Relaxed surfaces of NiCo2 (Immm)

Miller indices refer to the conventional cell with roughly a = 2.5 Å, b = 7.4 Å, c = 3.5 Å. A slab's termination, or an adsorbate's site, needn't be the most stable one. Unless it was free, the lattice is the bulk crystal's, which may come from another functional.

A (031) slab (12 Co and 6 Ni atoms, net moment 26.5 μB), relaxed in r2SCAN:
18
Lattice="2.4201 0 0 1.2101 6.5122 0 0 0 24.1459" pbc="T T F"
Ni 1.21 0.631 7.026
Co 2.42 2.78 7.05
Co 1.21 4.984 7.078
Co 2.42 1.382 9.01
Ni 1.21 3.552 9.033
Co 2.42 5.726 9.023
Ni 2.42 0.005 11.064
Co 1.21 2.166 11.068
Co 2.42 4.349 11.065
Co 1.21 0.788 13.078
Ni 2.42 2.948 13.082
Co 1.21 5.117 13.081
Co 2.42 1.571 15.136
Co 1.21 3.74 15.123
Ni 2.42 5.913 15.113
Co 2.42 0.174 17.096
Ni 1.21 2.322 17.12
Co 2.42 4.481 17.068

A (101) slab (12 Co and 6 Ni atoms, net moment 26.5 μB), relaxed in r2SCAN:
18
Lattice="4.2694 0 0 -2.0819 3.7275 0 0 0 24.0457" pbc="T T F"
Ni 0.003 0.006 7.038
Co 2.147 1.227 7.051
Co 0.024 2.472 7.051
Ni 0.687 1.171 9.025
Co 2.843 2.42 8.984
Co 0.727 3.662 8.984
Co 3.484 1.089 11.032
Ni 1.371 2.335 11.016
Co -0.748 3.573 11.032
Co 2.027 1.027 13.014
Co -0.092 2.271 13.014
Ni 2.059 3.509 13.03
Ni 0.555 0.945 15.021
Co 2.703 2.182 15.062
Co 0.587 3.424 15.062
Co 3.365 0.89 16.994
Ni 1.239 2.111 17.007
Co -0.864 3.371 16.994
